Relaxed surfaces of CsLuHf2O6 (Pmm2)

Miller indices refer to the conventional cell with roughly a = 14.5 Å, b = 9.8 Å, c = 5.6 Å. A slab's termination, or an adsorbate's site, needn't be the most stable one. Unless it was free, the lattice is the bulk crystal's, which may come from another functional.

A (100) slab (8 Cs, 16 Hf, 8 Lu and 48 O atoms), relaxed in r2SCAN:
80
Lattice="9.7874 0 0 0 11.299 0 0 0 30.8471" pbc="T T F"
Cs 0 1.813 8.477
O 4.894 0.892 10.827
O 4.894 6.523 10.81
O 1.696 6.638 10.815
O 8.091 6.638 10.815
O 3.189 9.471 10.836
O 6.599 9.471 10.836
O 1.651 1.01 10.856
O 8.136 1.01 10.856
O 0 3.619 10.864
O 3.17 3.782 10.882
O 6.617 3.782 10.882
O 0 9.383 10.87
Hf 3.269 0.004 11.736
Hf 6.519 0.004 11.736
Hf 3.27 5.663 11.726
Hf 6.517 5.663 11.726
Lu 0 5.657 11.779
Hf 1.635 8.476 11.776
Hf 8.152 8.476 11.776
Hf 1.646 2.838 11.918
Lu 4.894 2.838 11.888
Hf 8.141 2.838 11.918
Lu 4.894 8.487 11.859
Lu 0 11.296 11.954
O 3.178 7.478 12.844
O 6.61 7.478 12.844
O 4.894 10.491 12.85
O 3.182 1.813 12.897
O 6.606 1.813 12.897
O 1.693 4.689 12.9
O 8.094 4.689 12.9
O 4.894 4.845 12.863
O 0 7.62 12.852
O 1.73 10.31 12.904
O 8.058 10.31 12.904
O 0 1.984 12.989
Cs 3.022 0.26 15.446
Cs 6.765 0.26 15.446
Cs 3.022 5.909 15.402
Cs 6.765 5.909 15.402
Cs 0 9.156 15.362
Cs 0 3.507 15.485
O 1.73 4.66 17.943
O 8.058 4.66 17.943
O 0 7.633 17.858
O 1.693 10.339 17.947
O 8.094 10.339 17.947
O 3.178 1.828 18.003
O 6.61 1.828 18.003
O 0 1.97 17.995
O 4.894 4.842 17.998
O 3.182 7.463 17.95
O 6.606 7.463 17.95
O 4.894 10.495 17.985
Lu 0 5.646 18.893
Hf 1.646 8.487 18.929
Hf 8.141 8.487 18.929
Lu 4.894 2.838 18.988
Lu 4.894 8.488 18.959
Lu 0 0.007 19.068
Hf 3.27 0.014 19.121
Hf 6.517 0.014 19.121
Hf 1.635 2.827 19.071
Hf 8.152 2.827 19.071
Hf 3.269 5.653 19.111
Hf 6.519 5.653 19.111
O 4.894 0.873 20.037
O 1.696 0.988 20.033
O 8.091 0.988 20.033
O 0 3.734 19.977
O 3.189 3.821 20.011
O 6.599 3.821 20.011
O 4.894 6.542 20.021
O 1.651 6.659 19.991
O 8.136 6.659 19.991
O 0 9.268 19.983
O 3.17 9.432 19.966
O 6.617 9.432 19.966
Cs 0 7.463 22.37

A (031) slab (16 Cs, 32 Hf, 16 Lu and 96 O atoms), relaxed in r2SCAN with the first 67 atoms held:
160
Lattice="14.4671 0 0 0 19.5715 0 0 0 27.6808" pbc="T T F"
O 4.717 1.702 11.836
O 9.75 1.702 11.836
O 4.65 8.043 11.825
O 9.817 8.043 11.825
O 4.748 17.863 11.845
O 9.719 17.863 11.845
O 4.675 11.516 11.858
O 9.792 11.516 11.858
Cs 0 17.9 11.866
O 4.675 4.915 11.991
O 9.792 4.915 11.991
O 4.717 14.668 11.978
O 9.75 14.668 11.978
Cs 7.234 12.934 12.496
Lu 3.688 0.002 12.832
Lu 10.779 0.002 12.832
Hf 3.676 3.265 12.82
Hf 10.792 3.265 12.82
Hf 3.527 6.523 12.822
Hf 10.94 6.523 12.822
Lu 3.659 9.777 12.827
Lu 10.808 9.777 12.827
Hf 3.527 13.04 12.836
Hf 10.94 13.04 12.836
Hf 3.676 16.301 12.84
Hf 10.792 16.301 12.84
Cs 7.234 6.177 12.901
O 2.645 4.858 13.716
O 11.823 4.858 13.716
O 2.669 14.7 13.677
O 11.798 14.7 13.677
O 2.681 1.717 13.823
O 11.787 1.717 13.823
O 2.669 8.082 13.84
O 11.798 8.082 13.84
O 2.621 11.472 13.805
O 11.846 11.472 13.805
O 2.645 17.874 13.772
O 11.823 17.874 13.772
Cs 7.234 1.826 13.886
Cs 0 3.221 14.692
O 4.748 3.184 14.67
O 9.719 3.184 14.67
O 4.717 6.594 14.661
O 9.75 6.594 14.661
O 4.65 12.935 14.65
O 9.817 12.935 14.65
O 4.675 16.408 14.683
O 9.792 16.408 14.683
O 4.675 9.807 14.817
O 9.792 9.807 14.817
O 4.717 19.56 14.803
O 9.75 19.56 14.803
Cs 7.234 17.827 15.321
Hf 3.676 8.157 15.646
Hf 10.792 8.157 15.646
Hf 3.527 11.416 15.648
Hf 10.94 11.416 15.648
Hf 3.676 1.622 15.665
Hf 10.792 1.622 15.665
Lu 3.688 4.894 15.658
Lu 10.779 4.894 15.658
Cs 7.234 11.069 15.726
Lu 3.659 14.67 15.652
Lu 10.808 14.67 15.652
Hf 3.527 17.932 15.661
Hf 10.94 17.932 15.661
Cs 6.99 14.33 8.043
Cs 7.055 1.955 8.107
Cs 7.19 8.221 8.247
O 1.935 17.822 8.705
O 4.499 3.127 9.043
O 9.867 3.119 9.031
O 4.519 6.67 9.047
O 9.885 6.669 9.046
O 4.552 12.971 9.094
O 9.781 12.963 9.11
O 9.803 16.402 9.096
O 4.608 0.048 9.185
O 4.649 9.761 9.212
O 9.747 9.754 9.217
O 4.632 16.35 9.165
O 9.661 0.009 9.26
Hf 3.397 17.935 9.777
Lu 3.799 4.863 9.995
Lu 10.611 4.882 9.983
Hf 10.548 11.41 10.047
Lu 10.648 14.691 10.021
Lu 3.693 14.757 10.035
Hf 3.746 1.566 10.078
Hf 10.618 1.615 10.059
Hf 3.745 8.148 10.071
Hf 10.684 8.149 10.061
Hf 3.856 11.422 10.063
Cs 6.939 17.888 10.071
Hf 10.574 17.947 10.064
O 11.805 9.83 10.848
O 11.765 19.544 10.844
O 2.627 9.817 10.893
O 2.612 0.089 11
O 11.728 3.187 11.012
O 2.626 6.596 11.026
O 11.805 6.577 10.988
O 2.587 12.871 11.045
O 11.813 12.934 10.976
O 11.759 16.413 11.012
O 2.685 3.242 11.08
O 2.603 16.316 11.15
Cs 14.463 11.218 11.831
O 11.837 0.024 16.528
O 11.943 3.185 16.538
O 11.999 12.986 16.529
O 12.025 16.376 16.503
O 2.584 3.138 16.618
O 2.567 6.578 16.56
O 11.888 6.586 16.563
O 2.659 9.77 16.561
O 11.816 9.754 16.552
O 2.585 13.019 16.676
O 2.783 16.436 16.82
O 2.87 19.508 16.766
Cs 7.266 6.797 16.884
O 4.808 1.745 17.426
O 9.889 17.749 17.447
O 9.825 1.769 17.468
O 4.629 7.996 17.524
O 9.793 8.018 17.483
O 4.63 11.529 17.528
O 9.904 11.583 17.453
O 4.818 14.737 17.609
O 9.847 4.875 17.718
O 4.605 4.879 17.773
O 10.001 14.698 17.763
Cs 7.356 3.105 17.927
Hf 11.214 3.293 18.403
Hf 3.245 6.535 18.405
Hf 11.177 6.521 18.403
Hf 11.3 13.041 18.384
Hf 11.368 16.258 18.377
Hf 3.326 3.388 18.465
Lu 3.54 9.728 18.485
Lu 10.886 9.797 18.464
Hf 3.403 12.9 18.477
Hf 3.72 16.044 18.524
Lu 11.013 19.553 18.516
Lu 3.931 0.245 18.591
Cs 7.598 15.83 18.665
O 4.629 17.775 18.844
O 2.4 4.915 19.215
O 12.015 4.916 19.205
O 12.186 14.637 19.176
O 2.637 8.079 19.415
O 11.746 8.097 19.409
O 2.641 11.424 19.409
O 11.823 11.451 19.4
O 11.604 1.748 19.485
O 11.689 17.817 19.474
O 3.006 14.583 19.578
O 3.226 1.83 19.656
Cs 14.361 9.664 20.008

A (021) slab (12 Cs, 24 Hf, 12 Lu and 72 O atoms), relaxed in r2SCAN with the first 50 atoms held:
120
Lattice="14.4671 0 0 0 14.9485 0 0 0 27.9753" pbc="T T F"
Lu 3.688 0.001 11.786
Lu 10.779 0.001 11.786
O 4.675 4.985 11.889
O 9.792 4.985 11.889
O 4.65 8.088 12.317
O 9.817 8.088 12.317
Hf 3.676 3.208 12.391
Hf 10.792 3.208 12.391
O 2.645 13.104 12.387
O 11.823 13.104 12.387
Cs 7.234 6.052 13.021
Hf 3.527 6.408 13.009
Hf 10.94 6.408 13.009
O 4.675 11.492 13.006
O 9.792 11.492 13.006
O 2.681 1.499 13.083
O 11.787 1.499 13.083
Cs 7.234 1.594 13.166
O 2.645 4.603 13.572
O 11.823 4.603 13.572
Lu 3.659 9.602 13.628
Lu 10.808 9.602 13.628
O 4.717 14.565 13.719
O 9.75 14.565 13.719
Cs 7.234 12.765 13.9
Cs 0 2.812 14.221
O 4.748 2.779 14.192
O 9.719 2.779 14.192
O 2.669 7.746 14.303
O 11.798 7.746 14.303
Hf 3.527 12.804 14.254
Hf 10.94 12.804 14.254
O 4.717 6.13 14.828
O 9.75 6.13 14.828
Hf 3.676 1.057 14.874
Hf 10.792 1.057 14.874
O 2.621 11.081 14.91
O 11.846 11.081 14.91
O 2.669 14.276 15.393
O 11.798 14.276 15.393
Lu 3.688 4.272 15.485
Lu 10.779 4.272 15.485
O 4.675 9.256 15.588
O 9.792 9.256 15.588
O 4.65 12.358 16.016
O 9.817 12.358 16.016
O 2.645 2.425 16.086
O 11.823 2.425 16.086
Hf 3.676 7.478 16.09
Hf 10.792 7.478 16.09
Cs 7.234 2.449 7.32
O 4.707 0.681 8.101
O 9.76 0.681 8.101
Cs 7.234 8.237 8.462
O 4.84 3.799 8.687
O 9.627 3.799 8.687
Hf 3.747 14.015 8.911
Hf 10.721 14.015 8.911
O 4.655 7.258 9.3
O 9.812 7.258 9.3
O 2.829 12.31 9.272
O 11.638 12.31 9.272
Hf 4.053 2.17 9.4
Hf 10.414 2.17 9.4
O 2.751 0.424 9.851
O 11.716 0.424 9.851
Lu 3.929 5.349 9.921
Lu 10.538 5.349 9.921
O 4.792 10.252 10.171
O 9.675 10.252 10.171
Cs 7.234 11.74 10.417
O 2.837 3.431 10.5
O 11.63 3.431 10.5
O 4.812 13.56 10.471
O 9.655 13.56 10.471
Hf 3.832 8.517 10.599
Hf 10.635 8.517 10.599
Hf 3.584 11.656 11.072
Hf 10.884 11.656 11.072
O 4.868 1.849 11.182
O 9.599 1.849 11.182
O 2.708 6.779 11.163
O 11.759 6.779 11.163
O 2.609 9.973 11.618
O 11.858 9.973 11.618
Cs 0 11.258 13.265
O 4.708 0.872 16.615
O 9.759 0.872 16.615
O 2.584 5.736 16.747
O 11.884 5.736 16.747
Cs 7.234 5.738 16.938
Hf 3.588 10.747 16.875
Hf 10.879 10.747 16.875
Cs 7.234 10.355 16.96
O 2.655 8.765 17.368
O 11.812 8.765 17.368
Lu 3.465 13.865 17.362
Lu 11.002 13.865 17.362
O 4.715 3.883 17.488
O 9.752 3.883 17.488
Cs 7.234 1.742 17.636
O 4.759 6.966 17.826
O 9.708 6.966 17.826
O 2.566 12.085 17.817
O 11.901 12.085 17.817
Hf 3.422 2.164 17.911
Hf 11.045 2.164 17.911
Cs 0 7.296 18.169
O 4.745 10.198 18.422
O 9.722 10.198 18.422
Hf 3.404 5.291 18.512
Hf 11.063 5.291 18.512
O 3.087 0.47 18.733
O 11.38 0.47 18.733
O 2.563 3.59 19
O 11.904 3.59 19
Lu 3.858 8.43 19.051
Lu 10.609 8.43 19.051
O 2.891 6.672 19.785
O 11.576 6.672 19.785

A (011) slab (12 Cs, 24 Hf, 12 Lu and 72 O atoms), relaxed in r2SCAN with the first 52 atoms held:
120
Lattice="11.3008 0 0 0 14.4671 0 0 0 31.0686" pbc="T T F"
O 1.94 2.645 13.057
O 7.63 2.669 13.113
Lu -0.001 3.688 13.093
Lu 5.655 3.659 13.083
O 3.665 4.675 13.114
O 9.329 4.717 13.081
O 9.329 9.75 13.081
O 3.665 9.792 13.114
Lu -0.001 10.779 13.093
Lu 5.655 10.808 13.083
O 1.94 11.823 13.057
O 7.63 11.798 13.113
Cs 2.756 7.234 14.375
Hf 2.835 3.527 14.722
Hf 8.468 3.676 14.714
Hf 8.468 10.792 14.714
Hf 2.835 10.94 14.722
O 4.677 2.621 14.778
O 10.309 2.681 14.809
O 0.996 4.717 14.793
O 6.624 4.675 14.821
O 0.996 9.75 14.793
O 6.624 9.792 14.821
O 4.677 11.846 14.778
O 10.309 11.787 14.809
Cs 10.246 7.234 14.918
O 3.832 4.65 16.241
Cs 5.986 7.234 16.24
O 3.832 9.817 16.241
Cs 9.441 0 16.313
O 7.536 2.645 16.287
O 1.817 2.669 16.281
Hf 5.647 3.527 16.345
O 9.463 4.748 16.276
O 9.463 9.719 16.276
Hf 5.647 10.94 16.345
O 1.817 11.798 16.281
O 7.536 11.823 16.287
Hf 0.012 3.676 16.356
Hf 0.012 10.792 16.356
O 10.417 2.645 17.95
O 10.417 11.823 17.95
O 4.806 2.669 18.006
Lu 2.831 3.659 17.976
Lu 8.476 3.688 17.986
O 0.841 4.675 18.006
O 6.505 4.717 17.973
O 6.505 9.75 17.973
O 0.841 9.792 18.006
Lu 2.831 10.808 17.976
Lu 8.476 10.779 17.986
O 4.806 11.798 18.006
Cs 5.038 7.234 7.705
O 10.502 3.235 8.139
O 10.502 11.232 8.139
O 6.58 4.877 8.309
O 6.58 9.59 8.309
Lu 8.521 3.923 8.408
Lu 8.521 10.544 8.408
O 7.487 2.816 9.849
O 7.487 11.652 9.849
Hf 0.026 3.412 9.907
Hf 5.692 4.094 9.932
Hf 5.692 10.373 9.932
Hf 0.026 11.055 9.907
O 1.816 2.593 10.033
O 3.884 4.981 10.016
Cs 1.787 7.234 9.97
O 3.884 9.486 10.016
O 1.816 11.874 10.033
O 9.439 4.753 10.066
O 9.439 9.714 10.066
O 4.708 2.791 11.255
Hf 2.851 3.752 11.348
O 0.942 4.736 11.278
O 0.942 9.731 11.278
Hf 2.851 10.715 11.348
O 4.708 11.676 11.255
O 10.303 2.568 11.399
Cs 8.435 7.234 11.4
O 10.303 11.899 11.399
Hf 8.493 3.542 11.501
O 6.693 4.801 11.472
O 6.693 9.666 11.472
Hf 8.493 10.925 11.501
Cs 2.743 0 11.564
Cs 1.623 7.234 19.131
Hf 5.67 3.73 19.577
O 3.813 4.835 19.613
O 3.813 9.632 19.613
Hf 5.67 10.737 19.577
Cs 3.714 0 19.694
O 7.418 2.599 19.655
Hf 11.298 3.59 19.741
Hf 11.298 10.877 19.741
O 7.418 11.868 19.655
O 1.933 2.693 19.778
O 9.409 4.628 19.795
O 9.409 9.839 19.795
O 1.933 11.774 19.778
Cs 7.856 7.234 19.908
O 1.054 4.864 21.016
O 1.054 9.603 21.016
O 10.272 2.523 21.086
Hf 2.848 4.017 21.145
O 6.611 4.781 21.071
O 6.611 9.686 21.071
Hf 2.848 10.45 21.145
O 10.272 11.944 21.086
O 4.674 2.777 21.168
Hf 8.488 3.322 21.181
Hf 8.488 11.145 21.181
O 4.674 11.69 21.168
Lu 5.662 3.862 22.679
Lu 5.662 10.606 22.679
O 3.682 4.734 22.807
O 3.682 9.733 22.807
O 7.597 3.084 22.913
O 7.597 11.383 22.913
Cs 1.986 7.234 23.202

A (011) slab (20 Cs, 40 Hf, 20 Lu and 120 O atoms), relaxed in r2SCAN with the first 52 atoms held:
200
Lattice="11.3008 0 0 0 14.4671 0 0 0 40.8544" pbc="T T F"
O 10.417 2.645 17.95
O 10.417 11.823 17.95
O 4.806 2.669 18.006
Lu 2.831 3.659 17.976
Lu 8.476 3.688 17.986
O 0.841 4.675 18.006
O 6.505 4.717 17.973
O 6.505 9.75 17.973
O 0.841 9.792 18.006
Lu 2.831 10.808 17.976
Lu 8.476 10.779 17.986
O 4.806 11.798 18.006
Cs 11.233 7.234 19.268
Hf 0.01 3.527 19.615
Hf 5.643 3.676 19.607
Hf 5.643 10.792 19.607
Hf 0.01 10.94 19.615
O 1.853 2.621 19.671
O 7.485 2.681 19.702
O 3.8 4.675 19.714
O 9.472 4.717 19.686
O 9.472 9.75 19.686
O 3.8 9.792 19.714
O 1.853 11.846 19.671
O 7.485 11.787 19.702
Cs 7.422 7.234 19.811
O 1.008 4.65 21.134
Cs 3.162 7.234 21.133
O 1.008 9.817 21.134
Cs 6.617 0 21.206
O 4.712 2.645 21.18
O 10.293 2.669 21.174
Hf 2.823 3.527 21.238
Hf 8.488 3.676 21.249
O 6.638 4.748 21.169
O 6.638 9.719 21.169
Hf 8.488 10.792 21.249
Hf 2.823 10.94 21.238
O 4.712 11.823 21.18
O 10.293 11.798 21.174
O 7.593 2.645 22.843
O 7.593 11.823 22.843
O 1.982 2.669 22.899
Lu 0.007 3.659 22.869
Lu 5.651 3.688 22.879
O 3.681 4.717 22.866
O 9.318 4.675 22.899
O 3.681 9.75 22.866
O 9.318 9.792 22.899
Lu 0.007 10.808 22.869
Lu 5.651 10.779 22.879
O 1.982 11.798 22.899
Cs 5.03 7.234 7.731
O 10.51 3.271 8.141
O 10.51 11.196 8.141
O 6.605 4.914 8.348
O 6.605 9.553 8.348
Lu 8.525 3.937 8.434
Lu 8.525 10.53 8.434
O 7.487 2.815 9.859
Hf 0.019 3.427 9.915
Cs 1.727 7.234 9.903
Hf 0.019 11.04 9.915
O 7.487 11.652 9.859
O 1.824 2.621 10.008
Hf 5.716 4.107 9.96
O 3.907 5.014 10.021
O 3.907 9.453 10.021
Hf 5.716 10.36 9.96
O 1.824 11.846 10.008
O 9.443 4.742 10.103
O 9.443 9.725 10.103
O 4.7 2.783 11.234
O 4.7 11.684 11.234
Hf 2.861 3.776 11.311
O 0.947 4.745 11.285
O 0.947 9.722 11.285
Hf 2.861 10.691 11.311
O 10.315 2.542 11.397
Cs 8.394 7.234 11.4
O 10.315 11.925 11.397
Cs 2.811 0 11.467
Hf 8.493 3.512 11.539
O 6.702 4.773 11.519
O 6.702 9.694 11.519
Hf 8.493 10.955 11.539
O 1.995 2.682 13.013
O 1.995 11.785 13.013
O 7.613 2.621 13.135
Lu 0.042 3.619 13.104
Lu 5.62 3.578 13.113
O 3.695 4.658 13.113
O 9.349 4.655 13.101
O 3.695 9.809 13.113
O 9.349 9.812 13.101
Lu 0.042 10.848 13.104
Lu 5.62 10.889 13.113
O 7.613 11.846 13.135
Cs 2.776 7.234 14.175
Hf 2.837 3.545 14.692
Hf 8.469 3.646 14.742
Hf 8.469 10.821 14.742
Hf 2.837 10.922 14.692
O 4.663 2.582 14.788
O 10.325 2.661 14.815
O 6.622 4.637 14.812
O 0.987 4.707 14.761
Cs 10.251 7.234 14.827
O 0.987 9.76 14.761
O 6.622 9.83 14.812
O 10.325 11.806 14.815
O 4.663 11.886 14.788
O 3.847 4.647 16.235
Cs 5.929 7.234 16.216
O 3.847 9.82 16.235
Cs 9.517 0 16.332
O 7.535 2.627 16.303
O 1.817 2.682 16.271
O 9.458 4.739 16.265
O 9.458 9.728 16.265
O 1.817 11.785 16.271
O 7.535 11.84 16.303
Hf 5.641 3.524 16.355
Hf 0.019 3.675 16.361
Hf 0.019 10.792 16.361
Hf 5.641 10.943 16.355
Cs 8.454 7.234 24.144
O 10.327 2.597 24.544
Hf 8.477 3.522 24.505
Hf 2.833 3.655 24.502
Hf 2.833 10.812 24.502
Hf 8.477 10.945 24.505
O 10.327 11.87 24.544
O 4.662 2.674 24.592
O 0.966 4.651 24.616
O 6.669 4.7 24.584
O 0.966 9.816 24.616
O 6.669 9.767 24.584
O 4.662 11.793 24.592
Cs 4.636 7.234 24.796
O 9.481 4.605 26.042
O 9.481 9.862 26.042
O 1.907 2.627 26.079
O 7.466 2.608 26.053
Hf 0.008 3.487 26.103
O 3.819 4.734 26.061
O 3.819 9.733 26.061
Hf 0.008 10.98 26.103
O 1.907 11.84 26.079
O 7.466 11.859 26.053
Hf 5.668 3.66 26.181
Cs 0.352 7.234 26.163
Hf 5.668 10.807 26.181
Cs 3.779 0 26.271
Lu 8.448 3.571 27.735
O 0.864 4.679 27.705
O 0.864 9.788 27.705
Lu 8.448 10.896 27.735
O 10.441 2.595 27.781
O 4.8 2.703 27.791
Lu 2.878 3.708 27.769
O 6.55 4.658 27.755
O 6.55 9.809 27.755
Lu 2.878 10.759 27.769
O 4.8 11.764 27.791
O 10.441 11.873 27.781
Cs 7.472 7.234 28.788
Hf 0.027 3.689 29.309
O 9.489 4.809 29.344
O 9.489 9.658 29.344
Hf 0.027 10.779 29.309
O 1.804 2.594 29.429
O 1.804 11.873 29.429
Cs 9.401 0 29.524
O 7.565 2.704 29.595
Hf 5.665 3.657 29.571
O 3.767 4.672 29.579
O 3.767 9.795 29.579
Hf 5.665 10.81 29.571
O 7.565 11.763 29.595
Cs 2.194 7.234 29.715
O 0.973 4.769 30.81
O 6.752 4.942 30.772
O 6.752 9.525 30.772
O 0.973 9.699 30.81
O 4.647 2.603 30.914
O 10.332 2.779 30.936
Hf 8.531 4.043 30.899
Hf 8.531 10.424 30.899
O 10.332 11.688 30.936
O 4.647 11.864 30.914
Hf 2.834 3.357 30.961
Hf 2.834 11.11 30.961
Lu 0.019 3.882 32.433
Lu 0.019 10.585 32.433
O 9.356 4.771 32.557
O 9.356 9.697 32.557
O 1.954 3.117 32.694
O 1.954 11.35 32.694
Cs 7.583 7.234 32.937

A (101) slab (8 Cs, 16 Hf, 8 Lu and 48 O atoms), relaxed in r2SCAN with the first 34 atoms held:
80
Lattice="9.7874 0 0 0 15.5311 0 0 0 26.8324" pbc="T T F"
O 3.168 14.425 11.511
O 6.619 14.425 11.511
O 0 14.368 11.627
Hf 3.27 5.342 12.033
Hf 6.517 5.342 12.033
Hf 1.642 13.136 12.046
Hf 8.145 13.136 12.046
Lu 4.894 13.154 12.046
Lu 0 5.49 12.098
O 0 11.826 12.452
O 3.186 11.836 12.627
O 6.602 11.836 12.627
Cs 3.029 8.89 13.138
Cs 6.759 8.89 13.138
O 4.894 6.091 13.203
O 1.713 6.094 13.38
O 8.074 6.094 13.38
O 3.168 3.867 13.452
O 6.619 3.867 13.452
O 0 3.831 13.577
O 1.663 13.431 14.123
O 8.124 13.431 14.123
Cs 0 0.702 14.219
O 4.894 13.409 14.247
Lu 4.894 4.44 14.708
Hf 1.642 4.452 14.72
Hf 8.145 4.452 14.72
Lu 0 12.095 14.677
Hf 3.27 12.247 14.729
Hf 6.517 12.247 14.729
O 4.894 10.904 15.082
O 1.713 10.782 15.21
O 8.074 10.782 15.21
Cs 0 8.026 15.35
O 3.125 6.206 8.238
O 6.662 6.206 8.238
O 0 5.529 8.422
Cs 0 2.424 8.545
O 1.715 15.242 8.779
O 8.072 15.242 8.779
O 4.894 15.376 9.027
Hf 1.611 6.179 9.43
Hf 8.176 6.179 9.43
Lu 4.894 6.375 9.36
Lu 0 14.225 9.459
Hf 3.288 14.318 9.529
Hf 6.499 14.318 9.529
Cs 0 10.267 9.834
O 4.894 12.93 9.861
O 1.68 12.79 10.018
O 8.107 12.79 10.018
O 0 7.145 10.509
O 1.669 4.726 10.816
O 8.118 4.726 10.816
O 3.126 6.991 10.816
O 6.661 6.991 10.816
O 4.894 4.799 10.855
O 0 5.264 15.869
O 3.187 5.318 15.929
O 6.601 5.318 15.929
O 1.717 3.096 16.258
O 8.07 3.096 16.258
O 4.894 3.077 16.468
O 3.177 12.348 16.776
O 6.61 12.348 16.776
O 0 12.29 16.915
Lu 4.894 10.939 17.243
Hf 1.628 10.979 17.192
Hf 8.16 10.979 17.192
Hf 3.288 4.04 17.426
Hf 6.5 4.04 17.426
Lu 0 3.94 17.533
O 0 9.788 17.666
O 3.132 9.922 17.963
O 6.655 9.922 17.963
O 4.894 4.85 18.414
O 1.76 4.511 18.603
O 8.028 4.511 18.603
Cs 2.658 7.277 19.028
Cs 7.129 7.277 19.028

A (121) slab (12 Cs, 24 Hf, 12 Lu and 72 O atoms), relaxed in r2SCAN with the first 52 atoms held:
120
Lattice="14.9485 0 0 4.2702 14.9325 0 0 0 29.4508" pbc="T T F"
O 1.729 4.514 12.408
Hf 11.753 5.545 12.634
Cs 14.995 9.233 12.572
Hf 6.403 13.045 12.627
O 6.681 6.565 12.848
O 13.483 4.441 12.889
O 11.312 13.846 12.909
O 13.194 11.716 13.02
Lu 8.539 5.405 13.23
Lu 18.157 12.763 13.194
O 8.207 13.76 13.391
O 10.031 11.568 13.471
O 10.385 4.245 13.554
O 3.555 6.336 13.574
Hf 5.332 5.243 13.813
Hf 14.955 12.736 13.833
O 15.401 6.206 13.982
O 6.681 11.441 14.095
O 5.065 13.555 14.094
O 7.041 4.108 14.237
Hf 2.133 4.947 14.375
Hf 11.753 12.439 14.397
Cs 5.729 1.229 14.675
O 3.937 3.952 14.701
O 11.997 6.06 14.656
O 16.678 13.452 14.693
O 3.555 11.293 14.841
Lu 13.887 4.921 15.007
Lu 8.539 12.275 14.986
O 13.483 13.285 15.15
Cs 2.488 8.535 15.304
O 15.401 11.212 15.262
O 15.743 3.795 15.416
O 8.924 5.924 15.357
Cs 6.946 8.499 15.445
Hf 10.685 4.638 15.58
Hf 5.332 12.138 15.575
O 5.761 5.836 15.824
O 10.385 13.137 15.827
O 11.997 11.017 15.923
O 12.407 3.598 15.991
Hf 7.483 4.628 16.218
Cs 10.724 8.317 16.156
Hf 17.081 12.128 16.211
O 2.411 5.649 16.432
O 9.213 3.525 16.472
O 7.041 12.93 16.493
O 8.924 10.799 16.604
Lu 4.269 4.489 16.813
Lu 13.887 11.847 16.778
O 3.937 12.844 16.975
O 5.761 10.652 17.055
O 2.56 7.6 8.104
Cs 12.616 10.357 8.436
Hf 4.135 6.432 8.662
O 5.893 5.549 8.801
O 14.37 7.773 8.836
Hf 15.983 6.717 9.205
O 2.762 5.292 9.384
O 17.482 12.995 9.439
O 11.013 7.65 9.475
Lu 12.81 6.54 9.729
Cs 2.964 10.013 9.734
O 14.695 5.285 9.964
O 14.298 12.488 9.991
O 7.867 7.423 10.191
Hf 9.638 6.516 10.411
O 4.552 7.244 10.373
Hf 4.128 13.741 10.494
O 11.322 5.194 10.637
Hf 6.541 5.935 10.697
O 10.955 12.303 10.661
Hf 15.934 13.165 10.787
O 8.286 4.99 11.007
O 16.322 7.09 11.108
O 5.825 14.402 11.18
O 7.809 12.105 11.402
Lu 12.747 13.104 11.423
Lu 3.252 5.769 11.508
O 4.535 12.144 11.558
Cs 6.539 9.478 11.714
O 17.698 14.34 11.714
O 5.101 4.785 11.754
O 13.237 6.872 11.791
Hf 14.96 5.556 12.013
Cs 11.244 9.447 11.991
Hf 9.557 12.818 12.021
O 16.307 11.87 12.231
O 14.723 14.054 12.221
O 10.065 6.851 12.322
Cs 12.089 1.503 13.669
O 6.039 3.374 16.836
O 14.205 5.476 17.203
Hf 16.036 4.221 17.346
O 11.13 5.404 17.428
Hf 10.609 11.771 17.399
O 17.238 10.662 17.595
O 15.702 12.842 17.589
O 2.731 3.416 17.919
Hf 12.878 3.984 17.926
O 7.987 5.31 18.064
Hf 7.403 11.418 18.15
O 14.613 3.064 18.203
O 12.372 12.621 18.22
Cs 1.716 0.303 18.422
Lu 9.66 4.252 18.47
O 14.25 10.45 18.516
Lu 4.262 11.479 18.627
O 11.182 10.207 18.652
O 9.306 12.269 18.87
Cs 13.261 7.747 18.954
Hf 15.985 11.617 19.173
O 6.051 12.325 19.244
O 11.571 3.539 19.259
O 7.945 9.968 19.361
Hf 12.871 11.472 19.774
O 17.686 11.767 20.038
Lu 9.752 10.643 20.147
O 14.566 12.189 20.449
O 11.571 11.118 21.166
